Relaxed structures from a DFT study of these cases:
- a 2-atom Pt cluster on bare wurtzite ZnO(10-10)
- a single Pt adatom on bare wurtzite ZnO(10-10)
- a 3-atom Pt cluster on bare wurtzite ZnO(10-10)
- a 4-atom Pt cluster on bare wurtzite ZnO(10-10)
- a 5-atom Pt cluster on bare wurtzite ZnO(10-10)
- a 6-atom Pt cluster on bare wurtzite ZnO(10-10)

They can include metastable forms and reference structures, such as a clean host or a free molecule. Learned potentials proposed many of the starting structures, and made any amorphous part.

A slab (O64Pt3Zn64), relaxed in r2SCAN+rVV10 with the first 64 atoms held:
131
Lattice="12.9027 0 0 0 10.3924 0 0 0 27.8" pbc="T T F"
O 1.607 1.972 2
O 4.833 1.972 2
O 8.059 1.972 2
O 11.284 1.972 2
O 1.607 7.168 2
O 4.833 7.168 2
O 8.059 7.168 2
O 11.284 7.168 2
Zn 1.607 0.163 2.344
Zn 4.833 0.163 2.344
Zn 8.059 0.163 2.344
Zn 11.284 0.163 2.344
Zn 1.607 5.359 2.344
Zn 4.833 5.359 2.344
Zn 8.059 5.359 2.344
Zn 11.284 5.359 2.344
Zn 3.22 2.578 2.815
Zn 6.446 2.578 2.815
Zn 9.671 2.578 2.815
Zn 12.897 2.578 2.815
Zn 3.22 7.774 2.815
Zn 6.446 7.774 2.815
Zn 9.671 7.774 2.815
Zn 12.897 7.774 2.815
O 3.22 4.541 2.964
O 6.446 4.541 2.964
O 9.671 4.541 2.964
O 12.897 4.541 2.964
O 3.22 9.737 2.964
O 6.446 9.737 2.964
O 9.671 9.737 2.964
O 12.897 9.737 2.964
O 3.22 1.941 4.765
O 6.446 1.941 4.765
O 9.671 1.941 4.765
O 12.897 1.941 4.765
O 3.22 7.137 4.765
O 6.446 7.137 4.765
O 9.671 7.137 4.765
O 12.897 7.137 4.765
Zn 3.22 5.179 4.878
Zn 6.446 5.179 4.878
Zn 9.671 5.179 4.878
Zn 12.897 5.179 4.878
Zn 3.22 10.376 4.878
Zn 6.446 10.376 4.878
Zn 9.671 10.376 4.878
Zn 12.897 10.376 4.878
Zn 1.607 2.556 5.675
Zn 4.833 2.556 5.675
Zn 8.059 2.556 5.675
Zn 11.284 2.556 5.675
Zn 1.607 7.752 5.675
Zn 4.833 7.752 5.675
Zn 8.059 7.752 5.675
Zn 11.284 7.752 5.675
O 1.607 4.53 5.758
O 4.833 4.53 5.758
O 8.059 4.53 5.758
O 11.284 4.53 5.758
O 1.607 9.726 5.758
O 4.833 9.726 5.758
O 8.059 9.726 5.758
O 11.284 9.726 5.758
O 4.82 1.943 7.544
O 8.072 1.943 7.544
O 1.602 7.1 7.528
O 4.848 7.09 7.538
O 8.044 7.09 7.538
O 11.289 7.1 7.528
O 1.632 1.968 7.59
O 11.26 1.968 7.59
Zn 4.813 5.135 7.641
Zn 8.078 5.135 7.641
Zn 1.59 10.38 7.632
Zn 4.849 10.362 7.628
Zn 8.042 10.362 7.628
Zn 11.301 10.38 7.632
Zn 1.638 5.134 7.665
Zn 11.253 5.134 7.665
Zn 3.232 7.819 8.348
Zn 9.659 7.819 8.349
Zn 12.897 2.601 8.449
Zn 12.897 7.727 8.432
Zn 6.446 2.503 8.455
Zn 3.262 2.552 8.537
Zn 9.629 2.552 8.537
Zn 6.446 7.711 8.495
O 6.446 9.658 8.482
O 12.897 9.703 8.54
O 3.218 9.772 8.504
O 9.673 9.772 8.504
O 6.446 4.482 8.593
O 12.897 4.555 8.557
O 3.258 4.529 8.67
O 9.634 4.529 8.67
O 6.446 1.688 10.203
O 3.105 7.221 10.182
O 9.786 7.221 10.182
O 12.897 1.945 10.348
O 3.31 1.86 10.426
O 9.582 1.86 10.425
Zn 6.447 5.12 10.39
O 6.446 7.039 10.362
O 12.897 7.082 10.359
Zn 6.446 10.079 10.447
Zn 12.897 5.109 10.532
Zn 3.098 5.303 10.536
Zn 9.793 5.303 10.537
Zn 3.257 10.236 10.466
Zn 9.635 10.236 10.466
Zn 12.897 10.382 10.472
Zn 1.56 8.004 10.943
Zn 11.331 8.003 10.943
Zn 1.663 2.643 10.995
Zn 11.228 2.643 10.995
O 1.607 4.457 11.328
O 11.284 4.457 11.329
Zn 4.751 7.662 11.256
Zn 8.141 7.663 11.257
O 4.827 9.547 11.305
O 8.065 9.548 11.305
O 1.602 9.806 11.323
O 11.29 9.805 11.323
Zn 4.955 2.145 11.363
Zn 7.937 2.145 11.363
O 4.23 5.945 12.129
O 8.662 5.947 12.131
Pt 5.228 4.385 12.503
Pt 7.667 4.385 12.503
Pt 6.447 2.316 13.374

A slab (O64Pt3Zn64), relaxed in PBEsol with the first 64 atoms held:
131
Lattice="12.9027 0 0 0 10.3924 0 0 0 27.8" pbc="T T F"
O 1.607 1.972 2
O 4.833 1.972 2
O 8.059 1.972 2
O 11.284 1.972 2
O 1.607 7.168 2
O 4.833 7.168 2
O 8.059 7.168 2
O 11.284 7.168 2
Zn 1.607 0.163 2.344
Zn 4.833 0.163 2.344
Zn 8.059 0.163 2.344
Zn 11.284 0.163 2.344
Zn 1.607 5.359 2.344
Zn 4.833 5.359 2.344
Zn 8.059 5.359 2.344
Zn 11.284 5.359 2.344
Zn 3.22 2.578 2.815
Zn 6.446 2.578 2.815
Zn 9.671 2.578 2.815
Zn 12.897 2.578 2.815
Zn 3.22 7.774 2.815
Zn 6.446 7.774 2.815
Zn 9.671 7.774 2.815
Zn 12.897 7.774 2.815
O 3.22 4.541 2.964
O 6.446 4.541 2.964
O 9.671 4.541 2.964
O 12.897 4.541 2.964
O 3.22 9.737 2.964
O 6.446 9.737 2.964
O 9.671 9.737 2.964
O 12.897 9.737 2.964
O 3.22 1.941 4.765
O 6.446 1.941 4.765
O 9.671 1.941 4.765
O 12.897 1.941 4.765
O 3.22 7.137 4.765
O 6.446 7.137 4.765
O 9.671 7.137 4.765
O 12.897 7.137 4.765
Zn 3.22 5.179 4.878
Zn 6.446 5.179 4.878
Zn 9.671 5.179 4.878
Zn 12.897 5.179 4.878
Zn 3.22 10.376 4.878
Zn 6.446 10.376 4.878
Zn 9.671 10.376 4.878
Zn 12.897 10.376 4.878
Zn 1.607 2.556 5.675
Zn 4.833 2.556 5.675
Zn 8.059 2.556 5.675
Zn 11.284 2.556 5.675
Zn 1.607 7.752 5.675
Zn 4.833 7.752 5.675
Zn 8.059 7.752 5.675
Zn 11.284 7.752 5.675
O 1.607 4.53 5.758
O 4.833 4.53 5.758
O 8.059 4.53 5.758
O 11.284 4.53 5.758
O 1.607 9.726 5.758
O 4.833 9.726 5.758
O 8.059 9.726 5.758
O 11.284 9.726 5.758
O 1.61 1.928 7.545
O 11.281 1.928 7.545
O 4.807 1.944 7.588
O 8.085 1.944 7.588
Zn 4.838 5.142 7.646
Zn 8.053 5.142 7.646
Zn 1.629 5.159 7.634
Zn 11.262 5.159 7.634
O 1.618 7.141 7.566
O 4.838 7.126 7.56
O 8.053 7.126 7.56
O 11.273 7.141 7.566
Zn 1.601 10.363 7.635
Zn 4.835 10.367 7.643
Zn 8.057 10.367 7.643
Zn 11.291 10.363 7.635
Zn 12.897 2.62 8.44
Zn 3.169 2.569 8.532
Zn 6.446 2.573 8.457
Zn 9.723 2.569 8.532
O 3.227 4.532 8.548
O 9.664 4.532 8.548
O 12.897 4.58 8.501
Zn 12.897 7.739 8.451
Zn 3.234 7.77 8.452
Zn 6.446 7.774 8.453
Zn 9.657 7.77 8.452
O 6.446 4.535 8.565
O 3.211 9.736 8.572
O 6.446 9.738 8.572
O 9.681 9.736 8.572
O 12.897 9.704 8.582
O 12.897 1.981 10.245
Zn 12.897 0.047 10.411
O 6.446 1.936 10.382
O 3.139 1.968 10.449
O 9.752 1.968 10.449
O 3.269 7.087 10.354
O 6.446 7.127 10.37
O 9.622 7.087 10.354
O 12.897 7.08 10.365
Zn 3.268 0.025 10.46
Zn 9.624 0.025 10.46
Zn 12.897 5.048 10.458
Zn 3.229 5.086 10.502
Zn 9.662 5.086 10.502
Zn 6.446 5.152 10.523
Zn 6.446 10.372 10.531
Zn 4.803 2.739 10.983
Zn 8.088 2.739 10.983
Zn 1.631 7.734 11.017
Zn 11.26 7.733 11.016
Zn 4.843 7.963 10.979
Zn 8.048 7.964 10.979
O 1.61 4.577 11.322
O 11.281 4.577 11.322
O 1.685 9.589 11.344
O 11.207 9.588 11.344
O 4.845 4.548 11.352
O 8.046 4.548 11.352
O 4.824 9.768 11.358
O 8.068 9.768 11.358
Zn 1.456 2.693 11.472
Zn 11.435 2.694 11.472
Pt 1.199 0.561 12.79
Pt 11.692 0.561 12.789
Pt 12.896 2.54 13.745

A slab (O64Pt3Zn64), relaxed in rev-vdW-DF2 with the first 64 atoms held:
131
Lattice="12.9027 0 0 0 10.3924 0 0 0 27.8" pbc="T T F"
O 1.607 1.972 2
O 4.833 1.972 2
O 8.059 1.972 2
O 11.284 1.972 2
O 1.607 7.168 2
O 4.833 7.168 2
O 8.059 7.168 2
O 11.284 7.168 2
Zn 1.607 0.163 2.344
Zn 4.833 0.163 2.344
Zn 8.059 0.163 2.344
Zn 11.284 0.163 2.344
Zn 1.607 5.359 2.344
Zn 4.833 5.359 2.344
Zn 8.059 5.359 2.344
Zn 11.284 5.359 2.344
Zn 3.22 2.578 2.815
Zn 6.446 2.578 2.815
Zn 9.671 2.578 2.815
Zn 12.897 2.578 2.815
Zn 3.22 7.774 2.815
Zn 6.446 7.774 2.815
Zn 9.671 7.774 2.815
Zn 12.897 7.774 2.815
O 3.22 4.541 2.964
O 6.446 4.541 2.964
O 9.671 4.541 2.964
O 12.897 4.541 2.964
O 3.22 9.737 2.964
O 6.446 9.737 2.964
O 9.671 9.737 2.964
O 12.897 9.737 2.964
O 3.22 1.941 4.765
O 6.446 1.941 4.765
O 9.671 1.941 4.765
O 12.897 1.941 4.765
O 3.22 7.137 4.765
O 6.446 7.137 4.765
O 9.671 7.137 4.765
O 12.897 7.137 4.765
Zn 3.22 5.179 4.878
Zn 6.446 5.179 4.878
Zn 9.671 5.179 4.878
Zn 12.897 5.179 4.878
Zn 3.22 10.376 4.878
Zn 6.446 10.376 4.878
Zn 9.671 10.376 4.878
Zn 12.897 10.376 4.878
Zn 1.607 2.556 5.675
Zn 4.833 2.556 5.675
Zn 8.059 2.556 5.675
Zn 11.284 2.556 5.675
Zn 1.607 7.752 5.675
Zn 4.833 7.752 5.675
Zn 8.059 7.752 5.675
Zn 11.284 7.752 5.675
O 1.607 4.53 5.758
O 4.833 4.53 5.758
O 8.059 4.53 5.758
O 11.284 4.53 5.758
O 1.607 9.726 5.758
O 4.833 9.726 5.758
O 8.059 9.726 5.758
O 11.284 9.726 5.758
O 1.608 1.93 7.569
O 4.808 1.946 7.61
O 8.084 1.946 7.61
O 11.283 1.93 7.569
O 1.619 7.142 7.587
O 4.839 7.129 7.582
O 8.052 7.128 7.582
O 11.273 7.142 7.587
Zn 1.63 5.149 7.657
Zn 4.84 5.133 7.67
Zn 8.052 5.133 7.67
Zn 11.261 5.149 7.657
Zn 1.601 10.353 7.658
Zn 4.836 10.357 7.668
Zn 8.055 10.357 7.668
Zn 11.29 10.353 7.658
Zn 6.446 2.561 8.518
Zn 12.897 2.603 8.505
Zn 12.897 7.727 8.505
Zn 3.234 7.758 8.509
Zn 6.446 7.762 8.513
Zn 9.657 7.758 8.509
Zn 3.17 2.556 8.588
Zn 9.722 2.556 8.588
O 3.227 4.533 8.606
O 6.446 4.537 8.628
O 9.664 4.533 8.606
O 12.897 4.577 8.558
O 3.21 9.736 8.629
O 6.446 9.739 8.635
O 9.681 9.736 8.629
O 12.897 9.704 8.636
O 12.897 1.978 10.337
O 3.266 7.091 10.428
O 6.446 7.127 10.449
O 9.625 7.091 10.428
O 12.897 7.082 10.435
Zn 3.26 0.008 10.535
Zn 9.632 0.008 10.535
Zn 12.897 0.033 10.485
O 6.446 1.934 10.46
O 3.136 1.964 10.523
O 9.755 1.964 10.523
Zn 12.897 5.043 10.527
Zn 3.232 5.079 10.576
Zn 6.446 5.141 10.603
Zn 9.659 5.079 10.576
Zn 6.446 10.359 10.613
Zn 4.801 2.716 11.132
Zn 8.091 2.715 11.132
Zn 4.842 7.941 11.129
Zn 8.05 7.941 11.13
Zn 1.629 7.713 11.157
Zn 11.262 7.712 11.157
O 1.609 4.584 11.43
O 11.282 4.585 11.43
O 4.843 4.545 11.47
O 8.048 4.544 11.471
O 1.667 9.588 11.452
O 11.225 9.588 11.452
O 4.817 9.765 11.477
O 8.074 9.766 11.477
Zn 1.463 2.688 11.592
Zn 11.428 2.689 11.593
Pt 1.208 0.556 12.942
Pt 11.682 0.556 12.942
Pt 12.896 2.561 13.901

A slab (O64Pt3Zn64, net moment 2 μB), relaxed in PBEsol with the first 64 atoms held:
131
Lattice="12.9027 0 0 0 10.3924 0 0 0 27.8" pbc="T T F"
O 1.607 1.972 2
O 4.833 1.972 2
O 8.059 1.972 2
O 11.284 1.972 2
O 1.607 7.168 2
O 4.833 7.168 2
O 8.059 7.168 2
O 11.284 7.168 2
Zn 1.607 0.163 2.344
Zn 4.833 0.163 2.344
Zn 8.059 0.163 2.344
Zn 11.284 0.163 2.344
Zn 1.607 5.359 2.344
Zn 4.833 5.359 2.344
Zn 8.059 5.359 2.344
Zn 11.284 5.359 2.344
Zn 3.22 2.578 2.815
Zn 6.446 2.578 2.815
Zn 9.671 2.578 2.815
Zn 12.897 2.578 2.815
Zn 3.22 7.774 2.815
Zn 6.446 7.774 2.815
Zn 9.671 7.774 2.815
Zn 12.897 7.774 2.815
O 3.22 4.541 2.964
O 6.446 4.541 2.964
O 9.671 4.541 2.964
O 12.897 4.541 2.964
O 3.22 9.737 2.964
O 6.446 9.737 2.964
O 9.671 9.737 2.964
O 12.897 9.737 2.964
O 3.22 1.941 4.765
O 6.446 1.941 4.765
O 9.671 1.941 4.765
O 12.897 1.941 4.765
O 3.22 7.137 4.765
O 6.446 7.137 4.765
O 9.671 7.137 4.765
O 12.897 7.137 4.765
Zn 3.22 5.179 4.878
Zn 6.446 5.179 4.878
Zn 9.671 5.179 4.878
Zn 12.897 5.179 4.878
Zn 3.22 10.376 4.878
Zn 6.446 10.376 4.878
Zn 9.671 10.376 4.878
Zn 12.897 10.376 4.878
Zn 1.607 2.556 5.675
Zn 4.833 2.556 5.675
Zn 8.059 2.556 5.675
Zn 11.284 2.556 5.675
Zn 1.607 7.752 5.675
Zn 4.833 7.752 5.675
Zn 8.059 7.752 5.675
Zn 11.284 7.752 5.675
O 1.607 4.53 5.758
O 4.833 4.53 5.758
O 8.059 4.53 5.758
O 11.284 4.53 5.758
O 1.607 9.726 5.758
O 4.833 9.726 5.758
O 8.059 9.726 5.758
O 11.284 9.726 5.758
O 1.62 1.927 7.545
O 11.279 1.931 7.539
O 4.843 1.941 7.572
O 8.096 1.939 7.578
Zn 8.039 5.146 7.644
Zn 1.627 5.166 7.628
Zn 11.263 5.158 7.637
O 1.609 7.138 7.566
O 4.828 7.115 7.563
O 8.054 7.129 7.565
O 11.273 7.136 7.567
Zn 1.595 10.35 7.648
Zn 4.843 10.357 7.643
Zn 8.076 10.36 7.65
Zn 11.279 10.361 7.641
Zn 4.819 5.137 7.654
Zn 12.889 2.608 8.413
Zn 6.44 7.775 8.448
Zn 3.212 2.569 8.46
Zn 6.474 2.564 8.461
Zn 9.722 2.579 8.527
O 9.656 4.545 8.538
O 0.006 4.572 8.521
Zn 3.224 7.77 8.454
Zn 9.66 7.775 8.46
Zn 12.89 7.758 8.45
O 3.223 9.728 8.547
O 3.201 4.535 8.604
O 6.429 4.528 8.567
O 6.456 9.735 8.562
O 9.686 9.737 8.602
O 12.879 9.715 8.576
O 0.012 1.961 10.226
O 3.265 1.927 10.364
O 6.489 1.927 10.385
O 9.762 1.97 10.416
Zn 12.84 5.095 10.439
O 3.208 7.093 10.373
O 6.432 7.112 10.361
O 9.652 7.109 10.374
O 12.901 7.097 10.374
Zn 0.019 0.035 10.464
Zn 9.625 0.042 10.518
Zn 3.224 5.129 10.539
Zn 6.424 5.146 10.521
Zn 9.64 5.107 10.494
Zn 3.253 10.342 10.491
Zn 6.46 10.357 10.523
Zn 4.879 2.743 10.999
Zn 8.131 2.748 10.996
Zn 11.277 7.813 11.018
Zn 1.604 7.947 10.966
Zn 4.821 7.936 10.972
Zn 8.039 7.94 10.977
Zn 1.623 2.437 11.163
O 11.248 4.529 11.274
O 8.027 4.559 11.348
O 4.847 9.74 11.338
O 1.613 9.758 11.291
O 4.817 4.546 11.378
O 1.57 4.628 11.446
O 8.068 9.74 11.358
O 11.248 9.662 11.403
Zn 11.44 2.653 11.498
Pt 11.709 0.589 12.856
Pt 0.714 3.675 12.997
Pt 12.472 2.189 14.449

A slab (O64Pt3Zn64, net moment 2 μB), relaxed in rev-vdW-DF2 with the first 64 atoms held:
131
Lattice="12.9027 0 0 0 10.3924 0 0 0 27.8" pbc="T T F"
O 1.607 1.972 2
O 4.833 1.972 2
O 8.059 1.972 2
O 11.284 1.972 2
O 1.607 7.168 2
O 4.833 7.168 2
O 8.059 7.168 2
O 11.284 7.168 2
Zn 1.607 0.163 2.344
Zn 4.833 0.163 2.344
Zn 8.059 0.163 2.344
Zn 11.284 0.163 2.344
Zn 1.607 5.359 2.344
Zn 4.833 5.359 2.344
Zn 8.059 5.359 2.344
Zn 11.284 5.359 2.344
Zn 3.22 2.578 2.815
Zn 6.446 2.578 2.815
Zn 9.671 2.578 2.815
Zn 12.897 2.578 2.815
Zn 3.22 7.774 2.815
Zn 6.446 7.774 2.815
Zn 9.671 7.774 2.815
Zn 12.897 7.774 2.815
O 3.22 4.541 2.964
O 6.446 4.541 2.964
O 9.671 4.541 2.964
O 12.897 4.541 2.964
O 3.22 9.737 2.964
O 6.446 9.737 2.964
O 9.671 9.737 2.964
O 12.897 9.737 2.964
O 3.22 1.941 4.765
O 6.446 1.941 4.765
O 9.671 1.941 4.765
O 12.897 1.941 4.765
O 3.22 7.137 4.765
O 6.446 7.137 4.765
O 9.671 7.137 4.765
O 12.897 7.137 4.765
Zn 3.22 5.179 4.878
Zn 6.446 5.179 4.878
Zn 9.671 5.179 4.878
Zn 12.897 5.179 4.878
Zn 3.22 10.376 4.878
Zn 6.446 10.376 4.878
Zn 9.671 10.376 4.878
Zn 12.897 10.376 4.878
Zn 1.607 2.556 5.675
Zn 4.833 2.556 5.675
Zn 8.059 2.556 5.675
Zn 11.284 2.556 5.675
Zn 1.607 7.752 5.675
Zn 4.833 7.752 5.675
Zn 8.059 7.752 5.675
Zn 11.284 7.752 5.675
O 1.607 4.53 5.758
O 4.833 4.53 5.758
O 8.059 4.53 5.758
O 11.284 4.53 5.758
O 1.607 9.726 5.758
O 4.833 9.726 5.758
O 8.059 9.726 5.758
O 11.284 9.726 5.758
O 1.617 1.93 7.569
O 4.841 1.942 7.595
O 8.092 1.941 7.6
O 11.278 1.934 7.562
O 1.611 7.137 7.587
O 4.829 7.117 7.587
O 8.054 7.131 7.588
O 11.273 7.136 7.587
Zn 4.822 5.128 7.679
Zn 8.04 5.137 7.669
Zn 11.262 5.148 7.659
Zn 1.629 5.154 7.652
Zn 1.599 10.342 7.67
Zn 4.842 10.348 7.669
Zn 8.073 10.351 7.674
Zn 11.277 10.353 7.663
Zn 3.211 2.556 8.52
Zn 6.471 2.55 8.525
Zn 12.888 2.591 8.481
Zn 12.891 7.74 8.507
Zn 3.225 7.755 8.516
Zn 6.441 7.763 8.509
Zn 9.662 7.76 8.519
Zn 9.717 2.566 8.583
O 6.431 4.527 8.628
O 9.657 4.545 8.599
O 0.005 4.57 8.574
O 3.223 9.727 8.609
O 6.455 9.736 8.624
O 12.88 9.711 8.619
O 3.203 4.535 8.661
O 9.685 9.735 8.656
O 0.001 1.958 10.317
O 3.256 1.926 10.441
O 6.434 7.109 10.439
O 12.9 7.099 10.449
Zn 0.013 0.015 10.518
O 6.483 1.926 10.467
O 9.756 1.964 10.489
Zn 12.844 5.086 10.505
O 3.205 7.09 10.453
O 9.66 7.111 10.451
Zn 9.631 0.021 10.587
Zn 3.22 5.114 10.618
Zn 6.427 5.131 10.599
Zn 9.648 5.097 10.573
Zn 3.249 10.331 10.571
Zn 6.46 10.343 10.604
Zn 8.127 2.724 11.149
Zn 1.603 7.929 11.116
Zn 4.822 7.908 11.123
Zn 8.043 7.912 11.128
Zn 4.869 2.716 11.153
Zn 11.28 7.802 11.166
Zn 1.614 2.434 11.283
O 11.259 4.53 11.389
O 1.602 9.76 11.404
O 4.817 4.542 11.492
O 1.562 4.595 11.543
O 8.033 4.556 11.466
O 4.844 9.733 11.455
O 8.073 9.734 11.472
O 11.264 9.676 11.512
Zn 11.418 2.639 11.607
Pt 11.705 0.592 13.023
Pt 0.741 3.671 13.17
Pt 12.493 2.18 14.649

A slab (O64Pt4Zn64), relaxed in r2SCAN+rVV10 with the first 64 atoms held:
132
Lattice="12.9027 0 0 0 10.3924 0 0 0 27.8" pbc="T T F"
O 1.607 1.972 2
O 4.833 1.972 2
O 8.059 1.972 2
O 11.284 1.972 2
O 1.607 7.168 2
O 4.833 7.168 2
O 8.059 7.168 2
O 11.284 7.168 2
Zn 1.607 0.163 2.344
Zn 4.833 0.163 2.344
Zn 8.059 0.163 2.344
Zn 11.284 0.163 2.344
Zn 1.607 5.359 2.344
Zn 4.833 5.359 2.344
Zn 8.059 5.359 2.344
Zn 11.284 5.359 2.344
Zn 3.22 2.578 2.815
Zn 6.446 2.578 2.815
Zn 9.671 2.578 2.815
Zn 12.897 2.578 2.815
Zn 3.22 7.774 2.815
Zn 6.446 7.774 2.815
Zn 9.671 7.774 2.815
Zn 12.897 7.774 2.815
O 3.22 4.541 2.964
O 6.446 4.541 2.964
O 9.671 4.541 2.964
O 12.897 4.541 2.964
O 3.22 9.737 2.964
O 6.446 9.737 2.964
O 9.671 9.737 2.964
O 12.897 9.737 2.964
O 3.22 1.941 4.765
O 6.446 1.941 4.765
O 9.671 1.941 4.765
O 12.897 1.941 4.765
O 3.22 7.137 4.765
O 6.446 7.137 4.765
O 9.671 7.137 4.765
O 12.897 7.137 4.765
Zn 3.22 5.179 4.878
Zn 6.446 5.179 4.878
Zn 9.671 5.179 4.878
Zn 12.897 5.179 4.878
Zn 3.22 10.376 4.878
Zn 6.446 10.376 4.878
Zn 9.671 10.376 4.878
Zn 12.897 10.376 4.878
Zn 1.607 2.556 5.675
Zn 4.833 2.556 5.675
Zn 8.059 2.556 5.675
Zn 11.284 2.556 5.675
Zn 1.607 7.752 5.675
Zn 4.833 7.752 5.675
Zn 8.059 7.752 5.675
Zn 11.284 7.752 5.675
O 1.607 4.53 5.758
O 4.833 4.53 5.758
O 8.059 4.53 5.758
O 11.284 4.53 5.758
O 1.607 9.726 5.758
O 4.833 9.726 5.758
O 8.059 9.726 5.758
O 11.284 9.726 5.758
O 1.632 1.933 7.529
O 11.259 1.933 7.529
O 4.822 1.932 7.576
O 8.07 1.932 7.576
Zn 1.665 5.169 7.614
Zn 11.226 5.169 7.614
O 1.638 7.137 7.554
O 4.828 7.12 7.572
O 8.064 7.12 7.572
O 11.254 7.137 7.554
Zn 1.65 10.368 7.614
Zn 11.241 10.367 7.614
Zn 4.828 5.134 7.663
Zn 8.063 5.134 7.663
Zn 4.818 10.348 7.665
Zn 8.073 10.349 7.665
Zn 12.897 2.64 8.348
O 12.897 4.596 8.423
Zn 12.897 7.73 8.396
Zn 6.446 7.766 8.45
O 12.897 9.686 8.418
Zn 6.446 2.548 8.478
Zn 3.198 2.578 8.494
Zn 9.694 2.578 8.493
Zn 3.228 7.765 8.484
Zn 9.664 7.764 8.485
O 3.212 4.546 8.61
O 6.446 4.516 8.562
O 9.679 4.546 8.61
O 3.201 9.727 8.619
O 6.446 9.729 8.567
O 9.691 9.727 8.619
O 12.898 1.996 10.139
Zn 12.897 0.066 10.178
Zn 12.897 5.141 10.296
O 12.897 7.131 10.31
O 3.19 1.928 10.367
O 6.446 1.925 10.411
O 9.704 1.928 10.366
O 3.182 7.109 10.408
O 6.447 7.103 10.366
O 9.709 7.108 10.409
Zn 6.446 5.124 10.514
Zn 6.445 10.346 10.529
Zn 3.161 5.113 10.585
Zn 9.73 5.113 10.586
Zn 3.182 10.376 10.577
Zn 9.71 10.376 10.576
Zn 4.801 2.713 11.036
Zn 8.092 2.71 11.036
Zn 1.575 7.916 11.026
Zn 4.828 7.903 10.987
Zn 8.064 7.906 10.987
Zn 11.316 7.915 11.026
Zn 1.566 2.498 11.312
Zn 11.327 2.497 11.311
O 4.817 4.541 11.327
O 8.074 4.538 11.327
O 4.809 9.72 11.319
O 8.082 9.723 11.319
O 1.492 4.56 11.364
O 11.399 4.561 11.365
O 1.472 9.749 11.373
O 11.42 9.749 11.373
Pt 12.897 0.419 12.712
Pt 12.897 3.736 12.838
Pt 1.555 2.028 13.773
Pt 11.337 2.028 13.773

A slab (O64Pt4Zn64), relaxed in r2SCAN+rVV10 with the first 64 atoms held:
132
Lattice="12.9027 0 0 0 10.3924 0 0 0 27.8" pbc="T T F"
O 1.607 1.972 2
O 4.833 1.972 2
O 8.059 1.972 2
O 11.284 1.972 2
O 1.607 7.168 2
O 4.833 7.168 2
O 8.059 7.168 2
O 11.284 7.168 2
Zn 1.607 0.163 2.344
Zn 4.833 0.163 2.344
Zn 8.059 0.163 2.344
Zn 11.284 0.163 2.344
Zn 1.607 5.359 2.344
Zn 4.833 5.359 2.344
Zn 8.059 5.359 2.344
Zn 11.284 5.359 2.344
Zn 3.22 2.578 2.815
Zn 6.446 2.578 2.815
Zn 9.671 2.578 2.815
Zn 12.897 2.578 2.815
Zn 3.22 7.774 2.815
Zn 6.446 7.774 2.815
Zn 9.671 7.774 2.815
Zn 12.897 7.774 2.815
O 3.22 4.541 2.964
O 6.446 4.541 2.964
O 9.671 4.541 2.964
O 12.897 4.541 2.964
O 3.22 9.737 2.964
O 6.446 9.737 2.964
O 9.671 9.737 2.964
O 12.897 9.737 2.964
O 3.22 1.941 4.765
O 6.446 1.941 4.765
O 9.671 1.941 4.765
O 12.897 1.941 4.765
O 3.22 7.137 4.765
O 6.446 7.137 4.765
O 9.671 7.137 4.765
O 12.897 7.137 4.765
Zn 3.22 5.179 4.878
Zn 6.446 5.179 4.878
Zn 9.671 5.179 4.878
Zn 12.897 5.179 4.878
Zn 3.22 10.376 4.878
Zn 6.446 10.376 4.878
Zn 9.671 10.376 4.878
Zn 12.897 10.376 4.878
Zn 1.607 2.556 5.675
Zn 4.833 2.556 5.675
Zn 8.059 2.556 5.675
Zn 11.284 2.556 5.675
Zn 1.607 7.752 5.675
Zn 4.833 7.752 5.675
Zn 8.059 7.752 5.675
Zn 11.284 7.752 5.675
O 1.607 4.53 5.758
O 4.833 4.53 5.758
O 8.059 4.53 5.758
O 11.284 4.53 5.758
O 1.607 9.726 5.758
O 4.833 9.726 5.758
O 8.059 9.726 5.758
O 11.284 9.726 5.758
O 8.046 1.925 7.547
O 11.291 1.918 7.523
O 1.615 1.943 7.563
O 4.838 1.945 7.601
Zn 4.839 5.135 7.65
Zn 1.641 5.159 7.627
Zn 8.026 5.151 7.631
Zn 11.284 5.171 7.626
O 1.63 7.14 7.557
O 4.831 7.127 7.569
O 8.034 7.134 7.557
O 11.284 7.153 7.571
Zn 1.625 10.377 7.621
Zn 4.84 10.369 7.645
Zn 8.043 10.361 7.635
Zn 11.267 10.358 7.624
Zn 9.679 2.607 8.421
Zn 12.878 2.628 8.434
Zn 0.013 7.738 8.442
Zn 9.649 7.74 8.444
Zn 3.201 2.587 8.513
Zn 6.486 2.552 8.544
O 0.009 4.584 8.494
O 9.661 4.567 8.485
Zn 3.229 7.754 8.47
Zn 6.437 7.765 8.465
O 0.008 9.707 8.521
O 3.226 4.55 8.569
O 6.441 4.519 8.557
O 3.213 9.726 8.588
O 6.447 9.731 8.602
O 9.656 9.703 8.559
O 9.722 1.973 10.227
Zn 12.817 0.097 10.303
O 12.815 2.022 10.273
O 9.614 7.052 10.341
Zn 9.658 0.038 10.396
O 3.204 1.949 10.421
Zn 9.636 5.016 10.444
O 0.076 7.072 10.354
O 3.189 7.122 10.402
O 6.439 7.075 10.366
Zn 3.324 0.024 10.461
Zn 6.412 0.001 10.523
O 6.504 1.941 10.456
Zn 0.056 5.022 10.459
Zn 3.179 5.096 10.536
Zn 6.476 5.067 10.514
Zn 4.858 2.746 11.014
Zn 11.286 7.603 10.975
Zn 1.603 7.918 11.044
Zn 4.84 7.873 11.006
Zn 8.043 7.807 11.05
O 11.323 9.496 11.167
Zn 1.503 2.535 11.341
O 1.612 4.416 11.343
O 8.063 4.462 11.331
O 4.827 4.569 11.329
O 11.298 4.624 11.256
Zn 8.238 2.584 11.447
Zn 11.219 2.712 11.394
O 8.014 9.644 11.413
O 4.832 9.69 11.358
O 1.624 9.795 11.367
Pt 11.282 0.495 12.712
Pt 0.847 0.485 12.828
Pt 8.798 0.573 12.845
Pt 10.167 2.456 13.779
